Relaxed surfaces of Hf3N6Zr4Au2 (R-3m)

Miller indices refer to the conventional cell with roughly a = 3.2 Å, c = 68.6 Å. A slab's termination, or an adsorbate's site, needn't be the most stable one. Unless it was free, the lattice is the bulk crystal's, which may come from another functional.

A (0001) slab (2 Au, 3 Hf, 6 N and 4 Zr atoms), relaxed in r2SCAN:
15
Lattice="3.1988 0 0 -1.5994 2.7702 0 0 0 35.4895" pbc="T T F"
Au 0 0 7.539
Zr 1.599 0.923 9.701
N 0 0 11.125
Hf 0 1.847 12.351
N 1.599 0.923 13.613
Zr 0 0 15.06
N 1.599 0.923 16.507
Hf 0 1.847 17.745
N 0 0 18.983
Zr 1.599 0.923 20.43
N 0 0 21.876
Hf 0 1.847 23.139
N 1.599 0.923 24.365
Zr 0 0 25.788
Au 1.599 0.923 27.951

A (0001) slab with F added as an adsorbate (8 Au, 1 F, 12 Hf, 24 N and 16 Zr atoms), relaxed in r2SCAN with the first 32 atoms held:
61
Lattice="6.3976 0 0 -3.1988 5.5405 0 0 0 35.4895" pbc="T T F"
Au 0 0 6.289
Au 3.199 0 6.289
Au -1.599 2.77 6.289
Au 1.599 2.77 6.289
Zr 1.599 0.923 8.451
Zr 4.798 0.923 8.451
Zr 0 3.694 8.451
Zr 3.199 3.694 8.451
N 0 0 9.875
N 3.199 0 9.875
N -1.599 2.77 9.875
N 1.599 2.77 9.875
Hf 0 1.847 11.101
Hf 3.199 1.847 11.101
Hf -1.599 4.617 11.101
Hf 1.599 4.617 11.101
N 1.599 0.923 12.363
N 4.798 0.923 12.363
N 0 3.694 12.363
N 3.199 3.694 12.363
Zr 0 0 13.81
Zr 3.199 0 13.81
Zr -1.599 2.77 13.81
Zr 1.599 2.77 13.81
N 1.599 0.923 15.257
N 4.798 0.923 15.257
N 0 3.694 15.257
N 3.199 3.694 15.257
Hf 0 1.847 16.495
Hf 3.199 1.847 16.495
Hf -1.599 4.617 16.495
Hf 1.599 4.617 16.495
N 0 0 17.73
N 3.199 0 17.731
N -1.599 2.77 17.73
N 1.599 2.77 17.73
Zr 1.6 0.923 19.172
Zr 4.798 0.923 19.172
Zr 0 3.694 19.172
Zr 3.199 3.694 19.174
N 3.199 0 20.614
N 1.6 2.771 20.616
N 4.797 2.771 20.616
N 3.199 5.539 20.616
Hf 0 1.847 21.876
Hf 3.199 1.843 21.893
Hf -1.596 4.619 21.893
Hf 1.596 4.619 21.893
N 1.596 0.926 23.11
N 4.802 0.926 23.11
N 0 3.689 23.11
N 3.199 3.694 23.104
Zr 0 0.002 24.515
Zr -1.598 2.769 24.515
Zr 1.598 2.769 24.515
Zr 3.199 0 24.563
Au 1.566 0.943 26.663
Au 4.831 0.943 26.663
Au 0 3.655 26.663
Au 3.199 3.694 26.655
F 0 1.847 28.27

A (0001) slab with F added as an adsorbate (8 Au, 1 F, 12 Hf, 24 N and 16 Zr atoms), relaxed in r2SCAN with the first 32 atoms held:
61
Lattice="6.3976 0 0 -3.1988 5.5405 0 0 0 35.4895" pbc="T T F"
Au 0 0 6.289
Au 3.199 0 6.289
Au -1.599 2.77 6.289
Au 1.599 2.77 6.289
Zr 1.599 0.923 8.451
Zr 4.798 0.923 8.451
Zr 0 3.694 8.451
Zr 3.199 3.694 8.451
N 0 0 9.875
N 3.199 0 9.875
N -1.599 2.77 9.875
N 1.599 2.77 9.875
Hf 0 1.847 11.101
Hf 3.199 1.847 11.101
Hf -1.599 4.617 11.101
Hf 1.599 4.617 11.101
N 1.599 0.923 12.363
N 4.798 0.923 12.363
N 0 3.694 12.363
N 3.199 3.694 12.363
Zr 0 0 13.81
Zr 3.199 0 13.81
Zr -1.599 2.77 13.81
Zr 1.599 2.77 13.81
N 1.599 0.923 15.257
N 4.798 0.923 15.257
N 0 3.694 15.257
N 3.199 3.694 15.257
Hf 0 1.847 16.495
Hf 3.199 1.847 16.495
Hf -1.599 4.617 16.495
Hf 1.599 4.617 16.495
N 0 0 17.731
N 3.199 0 17.73
N -1.6 2.77 17.73
N 1.6 2.77 17.73
Zr 1.599 0.923 19.173
Zr 4.798 0.923 19.173
Zr 0 3.694 19.171
Zr 3.199 3.694 19.173
N 0 0 20.616
N 3.199 0 20.614
N -1.599 2.77 20.614
N 1.599 2.77 20.614
Hf 3.199 1.847 21.891
Hf 0 1.851 21.886
Hf -1.596 4.615 21.886
Hf 1.596 4.615 21.886
N 1.599 0.923 23.104
N 4.798 0.923 23.104
N 0 3.694 23.113
N 3.199 3.694 23.104
Zr 0 0 24.492
Zr 3.199 0.018 24.536
Zr 1.615 2.761 24.536
Zr 4.783 2.761 24.536
Au 1.533 0.885 26.664
Au 4.865 0.885 26.664
Au 0 3.694 26.658
Au 3.199 3.77 26.664
F 0 0 28.336

A (0001) slab with F added as an adsorbate (8 Au, 1 F, 12 Hf, 24 N and 16 Zr atoms), relaxed in r2SCAN with the first 32 atoms held:
61
Lattice="6.3976 0 0 -3.1988 5.5405 0 0 0 35.4895" pbc="T T F"
Au 0 0 6.289
Au 3.199 0 6.289
Au -1.599 2.77 6.289
Au 1.599 2.77 6.289
Zr 1.599 0.923 8.451
Zr 4.798 0.923 8.451
Zr 0 3.694 8.451
Zr 3.199 3.694 8.451
N 0 0 9.875
N 3.199 0 9.875
N -1.599 2.77 9.875
N 1.599 2.77 9.875
Hf 0 1.847 11.101
Hf 3.199 1.847 11.101
Hf -1.599 4.617 11.101
Hf 1.599 4.617 11.101
N 1.599 0.923 12.363
N 4.798 0.923 12.363
N 0 3.694 12.363
N 3.199 3.694 12.363
Zr 0 0 13.81
Zr 3.199 0 13.81
Zr -1.599 2.77 13.81
Zr 1.599 2.77 13.81
N 1.599 0.923 15.257
N 4.798 0.923 15.257
N 0 3.694 15.257
N 3.199 3.694 15.257
Hf 0 1.847 16.495
Hf 3.199 1.847 16.495
Hf -1.599 4.617 16.495
Hf 1.599 4.617 16.495
N 0 0 17.731
N 3.199 0 17.731
N -1.599 2.77 17.73
N 1.599 2.77 17.731
Zr 1.599 0.923 19.172
Zr 4.798 0.923 19.173
Zr 0.001 3.694 19.173
Zr 3.198 3.694 19.173
N 3.2 -0.001 20.615
N 6.397 -0.001 20.615
N -1.599 2.77 20.617
N 1.599 2.771 20.615
Hf 0 1.847 21.884
Hf 3.198 1.847 21.884
Hf -1.599 4.617 21.884
Hf 1.599 4.617 21.9
N 1.599 0.923 23.101
N 4.798 0.926 23.108
N -0.002 3.692 23.108
N 3.201 3.692 23.108
Zr 0.019 0.011 24.524
Zr 3.18 0.011 24.524
Zr 1.599 2.749 24.524
Zr -1.599 2.77 24.52
Au 1.599 0.923 26.677
Au 4.798 0.91 26.662
Au 0.012 3.701 26.662
Au 3.187 3.701 26.662
F 1.599 0.923 28.718
